Relaxed surfaces of BiSnScO6 (P321)

Miller indices refer to the conventional cell with roughly a = 9.0 Å, c = 4.8 Å. A slab's termination, or an adsorbate's site, needn't be the most stable one. Unless it was free, the lattice is the bulk crystal's, which may come from another functional.

A (03-32) slab (27 Bi, 162 O, 27 Sc and 27 Sn atoms), relaxed in r2SCAN+rVV10 with the first 83 atoms held:
243
Lattice="9.0527 0 0 0 21.0597 0 0 0 31.4882" pbc="T T F"
O 2.918 18.187 12.684
O 7.444 6.421 13.571
O 1.607 13.519 13.642
O 4.675 20.397 13.628
O 1.459 6.229 13.743
O 4.369 6.422 13.711
O 4.589 13.472 13.743
O 7.493 20.507 13.73
O 7.603 13.316 13.824
Sc 3.16 15.024 13.835
O 1.497 20.427 13.802
Sn 1.629 11.486 13.861
Bi 0 0.816 14.016
Sc 2.733 7.821 14
Bi 0 14.827 13.983
Sn 1.269 18.351 14
Bi 4.526 18.351 14
Sn 1.629 4.157 14.138
Sc 3.16 0.618 14.164
O 7.603 2.327 14.175
O 1.497 16.276 14.197
O 4.589 2.171 14.256
O 4.369 9.22 14.288
O 1.459 9.414 14.256
O 7.493 16.196 14.269
O 1.607 2.124 14.357
O 7.444 9.222 14.428
O 4.675 16.306 14.371
O 2.918 18.515 15.315
O 6.133 4.553 15.387
O 0.149 11.431 15.373
O 0.062 4.506 15.488
O 2.967 11.541 15.474
O 6.023 11.461 15.546
O 5.986 18.323 15.488
O 8.895 18.517 15.455
Sn 6.155 2.52 15.606
O 3.077 4.35 15.569
Sc 7.686 6.059 15.58
Bi 4.526 5.861 15.728
Bi 0 9.386 15.744
Sn 5.796 9.386 15.744
Sc 7.26 19.916 15.744
Bi 4.526 12.91 15.76
O 6.023 7.31 15.942
Sc 7.686 12.712 15.908
O 3.077 14.421 15.92
Sn 6.155 16.251 15.883
O 8.895 0.255 16.033
O 5.986 0.449 16.001
O 2.967 7.23 16.014
O 0.062 14.265 16
O 0.149 7.34 16.116
O 6.133 14.218 16.102
O 2.918 0.256 16.173
O 4.675 2.466 17.117
O 7.444 9.549 17.06
O 1.607 16.647 17.131
O 7.493 2.576 17.219
O 1.459 9.357 17.232
O 4.369 9.551 17.2
O 4.589 16.6 17.233
O 1.497 2.495 17.291
O 7.603 16.444 17.313
Sc 3.16 18.153 17.324
Sn 1.629 14.614 17.35
Sn 1.269 0.42 17.489
Bi 4.526 0.42 17.489
Bi 0 3.945 17.505
Sc 2.733 10.95 17.489
Bi 0 17.955 17.472
Sn 1.629 7.286 17.627
Sc 3.16 3.747 17.653
O 4.589 5.3 17.745
O 7.603 5.456 17.664
O 1.459 12.543 17.745
O 1.497 19.405 17.686
O 1.607 5.253 17.846
O 4.369 12.349 17.778
O 7.493 19.324 17.759
O 7.444 12.35 17.918
O 4.675 19.434 17.86
O 2.918 0.584 18.804
O 7.224 2.932 7.47
O 6.06 19.305 8.24
O 0.14 5.144 8.34
O 5.952 11.906 8.275
O 6.11 5.383 8.442
O 3.303 5.204 8.498
O 8.663 12.104 8.532
O 5.819 1.03 8.576
O 6.189 8.163 8.641
O 3.241 19.084 8.612
O 8.795 19.29 8.556
Bi 8.919 3.209 8.698
Sc 7.584 20.814 8.736
Sc 7.349 13.62 8.843
O 5.904 15.476 8.751
Sn 5.85 3.34 8.875
Sc 7.905 6.661 8.93
Bi 4.545 6.753 8.883
O 3.192 8.236 8.947
Bi 4.3 20.734 8.871
O 2.875 1.088 9.043
O 0.052 1.15 8.999
O 0.177 7.984 9.038
Sn 6.104 17.474 8.982
Sn 6.182 10.196 9.095
O 2.848 14.923 9.141
O 8.782 14.897 9.144
O 1.406 3.141 10.122
O 7.433 3.306 10.137
O 1.695 10.4 10.086
O 4.378 3.269 10.176
Sn 1.654 8.361 10.3
O 4.557 10.32 10.277
O 1.494 17.296 10.264
O 4.625 17.259 10.288
O 7.532 17.367 10.324
Sc 2.735 4.711 10.375
O 7.665 10.072 10.401
Bi 0.026 11.674 10.426
Sn 1.205 15.175 10.405
Bi 4.404 15.155 10.395
Sc 3.147 11.883 10.458
Bi 0.038 18.768 10.487
Sn 1.583 1.096 10.6
O 1.541 13.088 10.704
Sc 3.102 18.552 10.657
O 7.529 20.286 10.698
O 4.456 6.097 10.833
O 1.525 6.274 10.779
O 7.445 12.984 10.827
O 4.71 13.125 10.814
O 1.602 20.118 10.82
O 4.614 20.107 10.812
O 7.472 6.16 10.892
O 2.882 15.346 11.817
O 6.103 1.446 11.862
O 0.218 8.305 11.941
O 5.939 15.196 11.859
O 0.046 1.393 11.977
O 6.047 8.331 12.004
O 2.982 8.424 11.989
O 8.886 15.389 11.99
O 3.046 1.247 12.068
Sc 7.677 2.95 12.137
Bi 0.03 6.273 12.229
Sn 6.138 20.469 12.156
Bi 4.499 2.746 12.251
Sn 5.83 6.271 12.287
Bi 4.548 9.759 12.295
Sc 7.248 16.747 12.288
O 6.012 4.187 12.449
Sc 7.743 9.582 12.438
O 3.104 11.304 12.438
Sn 6.149 13.136 12.381
O 2.943 4.1 12.465
O 0.109 11.126 12.469
O 8.908 18.222 12.51
O 6.014 18.388 12.543
O 0.144 4.22 12.626
O 6.13 11.078 12.61
O 6.014 0.383 18.945
O 6.13 7.694 18.878
O 0.144 14.551 18.862
O 8.908 0.549 18.978
O 0.109 7.646 19.019
O 6.012 14.584 19.039
O 2.943 14.671 19.024
Sn 6.149 5.635 19.107
O 3.104 7.468 19.051
Sc 7.743 9.19 19.05
Sc 7.248 2.024 19.2
Bi 4.548 9.013 19.193
Sn 5.83 12.5 19.201
Bi 4.499 16.025 19.237
Bi 0.03 12.499 19.26
Sn 6.138 19.362 19.332
Sc 7.677 15.822 19.352
O 3.046 17.524 19.42
O 8.886 3.383 19.498
O 2.982 10.347 19.499
O 6.047 10.44 19.484
O 0.218 10.466 19.547
O 0.046 17.378 19.512
O 5.939 3.575 19.629
O 6.103 17.325 19.626
O 2.882 3.425 19.671
O 7.472 12.611 20.596
O 4.71 5.646 20.675
O 7.445 5.787 20.661
O 1.525 12.497 20.71
O 4.456 12.675 20.655
O 1.602 19.713 20.668
O 4.614 19.724 20.676
Sc 3.102 0.22 20.831
O 1.541 5.683 20.784
O 7.529 19.545 20.79
Sn 1.583 17.675 20.888
Bi 0.038 0.003 21.002
Sc 3.147 6.889 21.031
Sn 1.205 3.597 21.083
Bi 4.404 3.616 21.093
Bi 0.026 7.098 21.062
O 7.665 8.699 21.088
Sc 2.735 14.061 21.113
O 7.532 1.404 21.164
O 1.494 1.476 21.225
O 4.625 1.512 21.2
O 4.557 8.452 21.212
Sn 1.654 10.41 21.188
O 4.378 15.503 21.312
O 1.695 8.371 21.402
O 7.433 15.465 21.351
O 1.406 15.631 21.366
O 2.848 3.848 22.347
O 8.782 3.874 22.344
Sn 6.182 8.575 22.394
O 2.875 17.683 22.446
Sn 6.104 1.297 22.507
O 3.192 10.535 22.541
O 0.177 10.788 22.45
O 0.052 17.621 22.489
Sc 7.349 5.152 22.645
Bi 4.545 12.019 22.605
Sc 7.905 12.111 22.559
Sn 5.85 15.431 22.613
Bi 4.3 19.097 22.617
O 5.904 3.296 22.738
O 6.189 10.608 22.847
Bi 8.919 15.563 22.79
Sc 7.584 19.017 22.753
O 5.819 17.742 22.912
O 8.795 20.541 22.932
O 3.241 20.747 22.876
O 8.663 6.668 22.956
O 6.11 13.388 23.046
O 3.303 13.568 22.99
O 0.14 13.628 23.148
O 5.952 6.866 23.213
O 6.06 20.526 23.248
O 7.224 15.839 24.018
